Relaxed crystal structures

Ag4ZnS3 (R-3m), relaxed in r2SCAN+rVV10:
{"group": "R-3m", "cell": {"a": 3.989, "c": 32.267}, "sites": [["Ag", "6c", 0, 0, 0.0811], ["Ag", "6c", 0, 0, 0.2042], ["Zn", "3a", 0, 0, 0], ["S", "3b", 0, 0, 0.5], ["S", "6c", 0, 0, 0.2922]]}

Ag4ZnS3 (P21), relaxed in r2SCAN+rVV10:
{"group": "P2_1", "cell": {"a": 3.885, "b": 6.439, "c": 12.272, "beta": 104.26}, "sites": [["Zn", "2a", 0.256, 0.122, 0.9628], ["S", "2a", 0.8251, -0.0104, 0.0533], ["S", "2a", 0.2135, -0.0047, 0.7821], ["S", "2a", 0.5367, 0.0623, 0.4125], ["Ag", "2a", 0.7926, 0.8855, 0.2642], ["Ag", "2a", 0.6131, 0.0771, 0.6383], ["Ag", "2a", -0.0062, 0.812, 0.5082], ["Ag", "2a", 0.2581, 0.2088, 0.2103]]}

Ag4ZnS3 (P1), relaxed in r2SCAN+rVV10:
{"group": "P1", "cell": {"a": 7.626, "b": 7.904, "c": 7.689, "alpha": 59.9, "beta": 59.8, "gamma": 57.58}, "sites": [["Zn", "1a", 0.5, 0.5, 0.5], ["Zn", "1a", 0.4675, 0.6069, -0.041], ["S", "1a", 0.6304, 0.6147, 0.6156], ["S", "1a", 0.6169, 0.6382, 0.1291], ["S", "1a", 0.6921, 0.1329, 0.5746], ["S", "1a", 0.1354, 0.5746, 0.6467], ["S", "1a", 0.1138, 0.8822, -0.0203], ["S", "1a", 0.3509, 0.3097, 0.1851], ["Ag", "1a", 0.044, 0.1736, 0.4804], ["Ag", "1a", 0.888, -0.1264, -0.1569], ["Ag", "1a", 0.0328, 0.4285, 0.0619], ["Ag", "1a", 0.0137, 0.5847, 0.3834], ["Ag", "1a", 0.5139, -0.0007, 0.4588], ["Ag", "1a", 0.4261, 0.0137, 0.0964], ["Ag", "1a", 0.9484, 0.0248, 0.2633], ["Ag", "1a", 0.1475, 0.2191, 0.7841]]}

Ag4ZnS3 (P21), relaxed in r2SCAN+rVV10:
{"group": "P2_1", "cell": {"a": 3.97, "b": 6.404, "c": 58.709, "beta": 89.31}, "sites": [["Zn", "2a", 0.2845, 0.1184, 0.8831], ["Zn", "2a", 0.7666, 0.122, 0.9372], ["Zn", "2a", 0.2538, 0.122, 0.9913], ["Zn", "2a", 0.7448, 0.1219, 0.0455], ["Zn", "2a", 0.2496, 0.1205, 0.0999], ["S", "2a", 0.7811, 0.9908, 0.9002], ["S", "2a", 0.2629, 0.9926, 0.9541], ["S", "2a", 0.7508, 0.9929, 0.0082], ["S", "2a", 0.2424, 0.9926, 0.0626], ["S", "2a", 0.7442, 0.9901, 0.1175], ["S", "2a", 0.3891, 0.9945, 0.8462], ["Ag", "2a", 0.5836, 0.8964, 0.1602], ["Ag", "2a", 0.0879, 0.2169, 0.1498], ["S", "2a", 0.1844, 0.0467, 0.1901], ["S", "2a", 0.5633, 0.0427, 0.2623], ["S", "2a", 0.9225, 0.0438, 0.3346], ["S", "2a", 0.2815, 0.0436, 0.4074], ["S", "2a", 0.6375, 0.0438, 0.4802], ["S", "2a", 0.9936, 0.0435, 0.553], ["S", "2a", 0.3503, 0.0439, 0.6259], ["S", "2a", 0.7034, 0.0426, 0.6988], ["S", "2a", 0.0613, 0.043, 0.7724], ["Ag", "2a", 0.0603, 0.0953, 0.2341], ["Ag", "2a", 0.4151, 0.1037, 0.3058], ["Ag", "2a", 0.7774, 0.1082, 0.3787], ["Ag", "2a", 0.1329, 0.1064, 0.4514], ["Ag", "2a", 0.4893, 0.1077, 0.5242], ["Ag", "2a", 0.846, 0.1066, 0.5971], ["Ag", "2a", 0.1994, 0.1079, 0.6699], ["Ag", "2a", 0.5604, 0.1056, 0.7435], ["Ag", "2a", 0.9138, 0.0857, 0.8178], ["Ag", "2a", 0.5735, 0.8124, 0.2108], ["Ag", "2a", 0.9246, 0.3235, 0.2777], ["Ag", "2a", 0.2891, 0.8219, 0.3583], ["Ag", "2a", 0.6421, 0.3209, 0.4233], ["Ag", "2a", 1.0009, 0.8212, 0.504], ["Ag", "2a", 0.3551, 0.3203, 0.569], ["Ag", "2a", 0.7129, 0.8209, 0.6497], ["Ag", "2a", 0.0703, 0.3152, 0.7148], ["Ag", "2a", 0.4231, 0.8086, 0.7947]]}

Ag4ZnS3 (Pm), relaxed in r2SCAN+rVV10:
{"group": "Pm", "cell": {"a": 3.943, "b": 7.432, "c": 53.868, "beta": 91.73}, "sites": [["Zn", "1a", 0.006, 0, 0.025], ["Zn", "1b", -0.1552, 0.5, 0.0271], ["Zn", "2c", 0.4389, 0.2462, 0.0753], ["Zn", "1a", -0.0436, 0, 0.1252], ["Zn", "1b", -0.0371, 0.5, 0.1242], ["Zn", "2c", 0.478, 0.2541, 0.1739], ["Zn", "1a", -0.0146, 0, 0.2186], ["Zn", "1b", 1.0649, 0.5, 0.9778], ["S", "2c", -0.1138, 0.2501, 0.9995], ["S", "1a", 0.4929, 0, 0.0492], ["S", "1b", 0.3691, 0.5, 0.0503], ["S", "2c", -0.0512, 0.2477, 0.099], ["S", "1a", 0.4674, 0, 0.1489], ["S", "1b", 0.4715, 0.5, 0.1476], ["S", "2c", -0.0113, 0.2609, 0.1976], ["Ag", "1b", 0.0624, 0.5, 0.2303], ["Ag", "1a", 0.7658, 0, 0.9669], ["S", "1a", 0.4846, 0, 0.2446], ["S", "1a", 0.8233, 0, 0.3192], ["S", "1a", 0.2106, 0, 0.3941], ["S", "1a", 0.5892, 0, 0.469], ["S", "1a", -0.0316, 0, 0.5439], ["S", "1a", 0.3472, 0, 0.6188], ["S", "1a", 0.7259, 0, 0.6938], ["S", "1a", 0.105, 0, 0.7688], ["S", "1a", 0.4856, 0, 0.844], ["S", "1a", 0.8655, 0, 0.9201], ["S", "1b", 0.1184, 0.5, 0.2776], ["S", "1b", 0.4819, 0.5, 0.3533], ["S", "1b", 0.8636, 0.5, 0.4283], ["S", "1b", 0.2418, 0.5, 0.5033], ["S", "1b", 0.6207, 0.5, 0.5782], ["S", "1b", -0.0002, 0.5, 0.6531], ["S", "1b", 0.3797, 0.5, 0.728], ["S", "1b", 0.7607, 0.5, 0.8027], ["S", "1b", 0.1459, 0.5, 0.8774], ["S", "1b", 0.5269, 0.5, 0.9516], ["Ag", "2c", 0.7309, 0.2627, 0.2643], ["Ag", "2c", 0.163, 0.247, 0.3362], ["Ag", "2c", 0.5357, 0.2505, 0.4113], ["Ag", "2c", 0.9156, 0.2499, 0.4862], ["Ag", "2c", 0.2944, 0.25, 0.5611], ["Ag", "2c", 0.6733, 0.2499, 0.636], ["Ag", "2c", 0.0526, 0.2498, 0.7109], ["Ag", "2c", 0.4329, 0.2496, 0.7858], ["Ag", "2c", 0.8129, 0.25, 0.8609], ["Ag", "2c", 0.243, 0.2336, 0.9354], ["Ag", "1a", 0.2693, 0, 0.2879], ["Ag", "1a", 0.6734, 0, 0.3637], ["Ag", "1a", 0.05, 0, 0.4384], ["Ag", "1a", 0.4295, 0, 0.5133], ["Ag", "1a", 0.8083, 0, 0.5882], ["Ag", "1a", 0.187, 0, 0.6632], ["Ag", "1a", 0.5661, 0, 0.7382], ["Ag", "1a", 0.947, 0, 0.8133], ["Ag", "1a", 0.3181, 0, 0.8882], ["Ag", "1b", 0.67, 0.5, 0.3097], ["Ag", "1b", 0.0197, 0.5, 0.3839], ["Ag", "1b", 0.4027, 0.5, 0.459], ["Ag", "1b", 0.7807, 0.5, 0.5339], ["Ag", "1b", 0.1597, 0.5, 0.6088], ["Ag", "1b", 0.5388, 0.5, 0.6836], ["Ag", "1b", 0.9188, 0.5, 0.7584], ["Ag", "1b", 0.2994, 0.5, 0.8331], ["Ag", "1b", 0.6884, 0.5, 0.9077]]}

Ag4ZnS3 (P1), relaxed in r2SCAN+rVV10:
{"group": "P1", "cell": {"a": 3.991, "b": 6.903, "c": 21.987, "alpha": 87.86, "beta": 92.57, "gamma": 91.05}, "sites": [["Zn", "1a", 0, 0, 0.1], ["Zn", "1a", 0.543, 0.5049, 0.1015], ["Zn", "1a", 0.0563, 0.3147, 0.2374], ["Zn", "1a", 0.5665, 0.8323, 0.2392], ["S", "1a", -0.0925, 0.0385, -0.0071], ["S", "1a", 0.6499, 0.5661, -0.0001], ["S", "1a", 0.042, 0.3308, 0.1322], ["S", "1a", 0.5092, 0.8343, 0.1341], ["S", "1a", 0.06, 0.6449, 0.2716], ["S", "1a", 0.5547, 0.159, 0.272], ["S", "1a", 0.9364, 0.9444, 0.4167], ["S", "1a", 0.6167, 0.4072, 0.4737], ["S", "1a", 0.2546, 0.9316, 0.5939], ["S", "1a", 1.019, 0.4389, 0.6596], ["S", "1a", 0.6307, -0.1098, 0.7776], ["S", "1a", 0.3551, 0.3544, 0.8399], ["Ag", "1a", 0.4281, 0.7899, 0.3611], ["Ag", "1a", 0.9063, 0.4955, 0.3749], ["Ag", "1a", 0.4073, 0.1996, 0.3836], ["Ag", "1a", 0.2011, 0.6824, 0.484], ["Ag", "1a", 0.6681, 1.0099, 0.513], ["Ag", "1a", 1.143, 0.3144, 0.5518], ["Ag", "1a", 0.628, 0.1584, 0.6491], ["Ag", "1a", 0.6471, 0.6438, 0.5877], ["Ag", "1a", 0.0525, 0.8131, 0.6963], ["Ag", "1a", 0.5725, 0.4931, 0.7395], ["Ag", "1a", 1.0382, 0.1709, 0.7595], ["Ag", "1a", 1.0853, 0.6778, 0.8254], ["Ag", "1a", 0.6843, 0.9758, 0.8863], ["Ag", "1a", 0.8885, 0.3927, 0.9115], ["Ag", "1a", 0.3807, 0.2519, 0.9956], ["Ag", "1a", 0.1872, 0.7534, 0.9574]]}

Ag4ZnS3 (P21), relaxed in r2SCAN+rVV10:
{"group": "P2_1", "cell": {"a": 6.589, "b": 6.413, "c": 7.707, "beta": 113.45}, "sites": [["Ag", "2a", 0.0127, 0, 0.2548], ["Ag", "2a", 0.1639, 0.587, 0.2265], ["Ag", "2a", 0.2441, 0.7693, 0.5991], ["Ag", "2a", 0.46, 0.3786, 0.5892], ["Zn", "2a", 0.3608, 0.0783, 0.974], ["S", "2a", 0.144, 0.1734, 0.6572], ["S", "2a", 0.3012, 0.7197, 0.9877], ["S", "2a", 0.3325, 0.2123, 0.252]]}

Ag4ZnS3 (P21), relaxed in r2SCAN+rVV10:
{"group": "P2_1", "cell": {"a": 6.848, "b": 6.403, "c": 34.399, "beta": 95.77}, "sites": [["Zn", "2a", 0.8375, 0.0918, -0.0004], ["Zn", "2a", 0.3683, 0.0903, 0.0538], ["Zn", "2a", 0.6864, 0.5923, 0.0532], ["Zn", "2a", 0.9055, 0.0928, 0.1051], ["Zn", "2a", 0.1977, 0.585, 0.1057], ["S", "2a", 0.1629, 0.2209, 0.0005], ["S", "2a", 0.6905, 0.2225, 0.0535], ["S", "2a", 0.3633, 0.7206, 0.0548], ["S", "2a", 0.2281, 0.2188, 0.108], ["S", "2a", 0.8831, 0.7251, 0.1064], ["S", "2a", 0.8244, 0.2154, 0.1663], ["S", "2a", 0.327, 0.6912, 0.169], ["Ag", "2a", 0.5023, 0.03, 0.1558], ["Ag", "2a", 0.681, 0.5973, 0.1598], ["Ag", "2a", 0.2236, 0.3059, 0.1871], ["Ag", "2a", -0.001, 0.874, 0.1899], ["S", "2a", 0.3754, 0.1189, 0.2491], ["S", "2a", 0.9024, 0.6218, 0.2467], ["Ag", "2a", 0.9868, 0.1944, 0.2475], ["Ag", "2a", 0.2907, 0.6666, 0.2451], ["Ag", "2a", 0.6115, 0.391, 0.2345], ["Ag", "2a", 0.6525, 0.8948, 0.2351], ["S", "2a", 0.8979, 0.1459, 0.3185], ["S", "2a", 0.4413, 0.6458, 0.3167], ["Ag", "2a", 0.5226, 0.2227, 0.3191], ["Ag", "2a", 0.8184, 0.7185, 0.3164], ["Ag", "2a", 0.1459, 0.4276, 0.3205], ["Ag", "2a", 0.1945, 0.9268, 0.3169], ["S", "2a", 0.4331, 0.1449, 0.3918], ["S", "2a", 0.9684, 0.6456, 0.3902], ["Ag", "2a", 0.0526, 0.1912, 0.3914], ["Ag", "2a", 0.3477, 0.6942, 0.3894], ["Ag", "2a", 0.6858, 0.4159, 0.393], ["Ag", "2a", 0.7156, 0.9153, 0.3896], ["S", "2a", 0.965, 0.1457, 0.464], ["S", "2a", 0.5016, 0.6454, 0.4626], ["Ag", "2a", 0.585, 0.1917, 0.4649], ["Ag", "2a", 0.8819, 0.6943, 0.463], ["Ag", "2a", 0.2175, 0.4161, 0.4644], ["Ag", "2a", 0.249, 0.9157, 0.4623]]}

Ag4ZnS3 (P1), relaxed in r2SCAN+rVV10:
{"group": "P1", "cell": {"a": 7.32, "b": 6.82, "c": 31.605, "alpha": 96.02, "beta": 93.49, "gamma": 90.1}, "sites": [["Zn", "1a", 0, 0.082, 0], ["Zn", "1a", 0.5074, 0.914, 0.0005], ["Zn", "1a", 0.1532, 0.5992, 0.0506], ["Zn", "1a", 0.6582, 0.4404, 0.0506], ["Zn", "1a", 0.2991, 0.1298, 0.0997], ["Zn", "1a", 0.8026, 0.9622, 0.0993], ["Zn", "1a", 0.4523, 0.6431, 0.1505], ["Zn", "1a", 0.9492, 0.4991, 0.1561], ["Zn", "1a", 0.6042, 0.1494, 0.1993], ["Zn", "1a", 0.095, 0.0251, 0.201], ["S", "1a", 0.7681, 0.8801, 0.9611], ["S", "1a", 0.2732, 0.0649, 0.9621], ["S", "1a", 0.9203, 0.4064, 0.0126], ["S", "1a", 0.4212, 0.5998, 0.0138], ["S", "1a", 0.0683, 0.933, 0.0619], ["S", "1a", 0.5678, 0.1214, 0.0628], ["S", "1a", 0.2106, 0.46, 0.1147], ["S", "1a", 0.7196, 0.6448, 0.1138], ["S", "1a", 0.3599, 0.9785, 0.1622], ["S", "1a", 0.8652, 0.1677, 0.1621], ["S", "1a", 0.541, 0.4806, 0.2105], ["S", "1a", 0.9988, 0.7197, 0.2177], ["S", "1a", 0.5726, 1.0087, 0.2662], ["S", "1a", 0.0662, 0.247, 0.2654], ["Ag", "1a", 0.8948, -0.016, 0.2953], ["Ag", "1a", 0.3961, 0.3415, 0.2757], ["Ag", "1a", 0.6936, 0.6223, 0.28], ["Ag", "1a", 0.3301, 0.753, 0.2426], ["Ag", "1a", 0.0775, 0.6053, 0.2932], ["Ag", "1a", 0.7833, 0.4884, 0.9421], ["Ag", "1a", 0.3409, 0.4133, 0.944], ["Ag", "1a", 0.086, 0.7452, 0.9383], ["S", "1a", 0.678, 0.4412, 0.3502], ["S", "1a", 0.1731, 0.8928, 0.3528], ["Ag", "1a", 0.578, 0.0532, 0.3458], ["Ag", "1a", 0.1629, 0.2829, 0.3441], ["Ag", "1a", 0.8697, 0.7457, 0.3642], ["Ag", "1a", 0.4096, 0.6445, 0.3472], ["S", "1a", 0.651, 0.9674, 0.4221], ["S", "1a", 0.1523, 0.4329, 0.4202], ["Ag", "1a", 0.6506, 0.561, 0.4266], ["Ag", "1a", 0.1749, 0.8277, 0.4287], ["Ag", "1a", 0.9032, 0.1975, 0.4198], ["Ag", "1a", 0.4044, 0.2059, 0.4246], ["S", "1a", 0.6835, 0.5108, 0.5029], ["S", "1a", 0.1832, -0.0205, 0.5036], ["Ag", "1a", 0.6932, 0.1173, 0.4978], ["Ag", "1a", 0.1706, 0.3686, 0.4965], ["Ag", "1a", 0.9317, 0.7448, 0.5005], ["Ag", "1a", 0.4334, 0.7443, 0.502], ["S", "1a", 0.6998, 0.0443, 0.5739], ["S", "1a", 0.2004, 0.511, 0.5727], ["Ag", "1a", 0.6977, 0.6561, 0.579], ["Ag", "1a", 0.2037, 0.904, 0.5792], ["Ag", "1a", 0.9508, 0.2784, 0.5752], ["Ag", "1a", 0.4504, 0.2782, 0.5747], ["S", "1a", 0.7218, 0.5831, 0.6547], ["S", "1a", 0.2223, 0.0502, 0.6549], ["Ag", "1a", 0.7225, 0.1897, 0.6497], ["Ag", "1a", 0.2194, 0.4364, 0.6483], ["Ag", "1a", 0.9711, 0.8164, 0.6531], ["Ag", "1a", 0.4716, 0.8159, 0.6534], ["S", "1a", 0.7379, 0.1173, 0.7257], ["S", "1a", 0.239, 0.5845, 0.7238], ["Ag", "1a", 0.7382, 0.7268, 0.7311], ["Ag", "1a", 0.2408, 0.9789, 0.7311], ["Ag", "1a", 0.989, 0.3513, 0.7261], ["Ag", "1a", 0.4903, 0.3534, 0.7275], ["S", "1a", 0.7644, 0.6557, 0.8073], ["S", "1a", 0.2655, 0.1219, 0.8073], ["Ag", "1a", 0.7794, 0.2504, 0.8017], ["Ag", "1a", 0.2483, 0.5167, 0.7992], ["Ag", "1a", 1.0149, 0.8878, 0.8069], ["Ag", "1a", 0.515, 0.8891, 0.8041], ["S", "1a", 0.7953, 0.2001, 0.8785], ["S", "1a", 0.2993, 0.6496, 0.8753], ["Ag", "1a", 0.7471, 0.8077, 0.8829], ["Ag", "1a", 0.288, 0.0583, 0.8841], ["Ag", "1a", 0.0508, 0.4164, 0.8754], ["Ag", "1a", 0.5391, 0.4109, 0.8698]]}

Ag4ZnS3 (P-1), relaxed in r2SCAN+rVV10:
{"group": "P-1", "cell": {"a": 6.788, "b": 7.279, "c": 7.047, "alpha": 96.55, "beta": 114.27, "gamma": 83.55}, "sites": [["Zn", "2i", 0.1496, 0.1389, -0.0086], ["S", "2i", 0.2007, 0.8156, 0.0095], ["S", "2i", 0.4003, 0.2988, 0.2708], ["S", "2i", 0.8516, 0.7655, 0.3142], ["Ag", "2i", 0.4788, 0.7991, 0.369], ["Ag", "2i", 0.6828, 0.4574, 0.1969], ["Ag", "2i", 0.1499, 0.535, 0.3352], ["Ag", "2i", 0.2145, 0.883, 0.6013]]}

Ag4ZnS3 (Cc), relaxed in r2SCAN+rVV10:
{"group": "Cc", "cell": {"a": 6.983, "b": 13.593, "c": 7.03, "beta": 112.12}, "sites": [["Ag", "4a", 0, 0.0345, 0], ["Ag", "4a", 0.0775, 0.3702, 0.6395], ["Ag", "4a", 0.2125, 0.143, 0.7334], ["Ag", "4a", 0.3487, 0.0474, 0.3889], ["Zn", "4a", 0.1437, 0.2667, 0.2167], ["S", "4a", 0.0014, 0.2494, 0.8596], ["S", "4a", 0.0023, 0.1289, 0.3222], ["S", "4a", 0.0838, 0.4273, 0.3017]]}

Ag4ZnS3 (Pca21), relaxed in r2SCAN+rVV10:
{"group": "Pca2_1", "cell": {"a": 6.553, "b": 30.456, "c": 6.153}, "sites": [["Ag", "4a", 0.0913, 0.08, 0], ["Ag", "4a", 0.1173, 0.1765, 0.0813], ["Ag", "4a", 0.1029, 0.2774, 0.0359], ["Ag", "4a", 0.1485, 0.3492, 0.3754], ["Ag", "4a", 0.1773, 0.8925, 0.8672], ["Ag", "4a", 0.1991, 0.7085, 0.8899], ["Ag", "4a", 0.2251, 0.801, 0.2918], ["Ag", "4a", 0.2206, 0.9727, 0.1384], ["Zn", "4a", 0.0891, 0.4708, 0.3588], ["Zn", "4a", 0.0995, 0.5944, 0.3656], ["S", "4a", 0.0052, 0.6663, 0.2568], ["S", "4a", 0.0244, 0.1393, 0.729], ["S", "4a", 0.0599, 0.233, 0.3725], ["S", "4a", 0.0609, 0.0404, 0.3532], ["S", "4a", 0.0712, 0.5918, 0.7367], ["S", "4a", 0.0766, 0.4667, 0.7353]]}

Ag4ZnS3 (Pca21), relaxed in r2SCAN:
{"group": "Pca2_1", "cell": {"a": 6.584, "b": 30.697, "c": 6.378}, "sites": [["Ag", "4a", 0.1246, 0.0869, 0], ["Ag", "4a", 0.1227, 0.1851, 0.0465], ["Ag", "4a", 0.1123, 0.2833, 0.0231], ["Ag", "4a", 0.1165, 0.3498, 0.3689], ["Ag", "4a", 0.2246, 0.9024, 0.7963], ["Ag", "4a", 0.2277, 0.71, 0.8085], ["Ag", "4a", 0.2458, 0.8065, 0.294], ["Ag", "4a", 0.2526, 0.9823, 0.06], ["Zn", "4a", 0.0854, 0.4709, 0.3448], ["Zn", "4a", 0.0952, 0.592, 0.3526], ["S", "4a", -0.0167, 0.6625, 0.2483], ["S", "4a", 0.0311, 0.142, 0.7275], ["S", "4a", 0.0521, 0.2372, 0.3401], ["S", "4a", 0.0493, 0.0425, 0.3201], ["S", "4a", 0.0801, 0.5901, 0.7148], ["S", "4a", 0.0824, 0.4676, 0.7148]]}
